Relaxed structures: Fm-3m Au(110) on P4/mmm TiAl(110)

4 cells of Au(110) on 3 of TiAl(110), with [001] along [001]; the film is strained by +2.4% and −1.2% in the plane and −0.6% along its normal. The learned potential PET-MAD placed the film on the substrate, for up to three pairs of terminations. DFT then relaxed up to 6 Å on each side of the interface, with the rest of the substrate held and the rest of the film rigid, and the same atoms of each slab alone.

The interface (Al18Au32Ti18), relaxed in r2SCAN+rVV10:
68
Lattice="0 4.0613 0 -11.9057 0 0 0 0 35.84" pbc="T T F"
Al -7.94 2.028 7.002
Al -3.971 2.028 7.002
Al -0.003 2.028 7.002
Ti -9.925 4.061 7.001
Ti -5.957 4.061 7.001
Ti -1.988 4.061 7.001
Al -9.922 2.029 8.934
Al -5.953 2.029 8.934
Al -1.984 2.029 8.934
Ti -7.936 4.059 8.97
Ti -3.968 4.059 8.97
Ti 0.001 4.059 8.97
Ti -9.922 0 10.938
Ti -5.953 0 10.938
Ti -1.985 0 10.938
Al -7.938 2.03 10.934
Al -3.97 2.03 10.934
Al -0.001 2.03 10.934
Ti -11.894 0 12.873
Ti -7.938 0 12.871
Ti -3.982 0 12.873
Al -9.915 2.031 12.932
Al -5.962 2.031 12.932
Al -1.985 2.031 12.903
Ti -9.907 0.001 14.896
Ti -5.969 0.001 14.896
Ti -1.986 0.001 14.874
Al -3.958 2.031 14.875
Al -0.014 2.031 14.876
Al -7.938 2.031 14.952
Al -9.985 2.032 16.698
Al -5.891 2.032 16.7
Al -1.987 2.032 16.798
Ti -3.926 0.001 16.941
Ti -0.047 0.001 16.942
Ti -7.938 0.002 17.237
Au -3.746 2.033 18.657
Au -0.24 2.033 18.661
Au -9.308 2.035 18.997
Au -6.59 2.035 18.993
Au -1.996 0.002 19.799
Au -10.964 0.004 20.237
Au -4.935 0.003 20.232
Au -7.948 0.005 20.398
Au -3.414 2.036 21.591
Au -0.582 2.036 21.594
Au -9.506 2.037 21.804
Au -6.394 2.037 21.802
Au -11.007 0.006 23.142
Au -4.896 0.006 23.141
Au -2 0.006 23.07
Au -7.951 0.006 23.193
Au -9.44 2.037 24.599
Au -6.464 2.037 24.599
Au -3.487 2.037 24.599
Au -0.511 2.037 24.599
Au -10.926 0.004 26.004
Au -7.95 0.004 26.004
Au -4.973 0.004 26.004
Au -1.997 0.004 26.004
Au -9.438 2.033 27.578
Au -6.461 2.033 27.578
Au -3.485 2.033 27.578
Au -0.509 2.033 27.578
Au -10.925 0.002 28.828
Au -7.949 0.002 28.828
Au -4.972 0.002 28.828
Au -1.996 0.002 28.828

The strained slab of Fm-3m Au(110) alone (Au32), relaxed in r2SCAN+rVV10:
32
Lattice="0 4.0613 0 -11.9057 0 0 0 0 23.04" pbc="T T F"
Au -9.435 2.039 6.563
Au -6.463 2.039 6.562
Au -3.485 2.039 6.565
Au -0.508 2.039 6.565
Au -10.925 0.008 7.811
Au -7.95 0.008 7.814
Au -4.975 0.008 7.81
Au -1.997 0.008 7.813
Au -9.442 2.039 9.381
Au -6.464 2.039 9.381
Au -3.489 2.039 9.382
Au -0.511 2.039 9.382
Au -10.93 0.008 10.769
Au -7.954 0.008 10.77
Au -4.978 0.008 10.77
Au -2.001 0.008 10.77
Au -9.444 2.038 12.259
Au -6.467 2.038 12.259
Au -3.491 2.038 12.259
Au -0.515 2.038 12.259
Au -10.93 0.005 13.664
Au -7.953 0.005 13.664
Au -4.977 0.005 13.664
Au -2.001 0.005 13.664
Au -9.442 2.034 15.238
Au -6.465 2.034 15.238
Au -3.489 2.034 15.238
Au -0.512 2.034 15.238
Au -10.929 0.003 16.488
Au -7.952 0.003 16.488
Au -4.976 0.003 16.488
Au -1.999 0.003 16.488
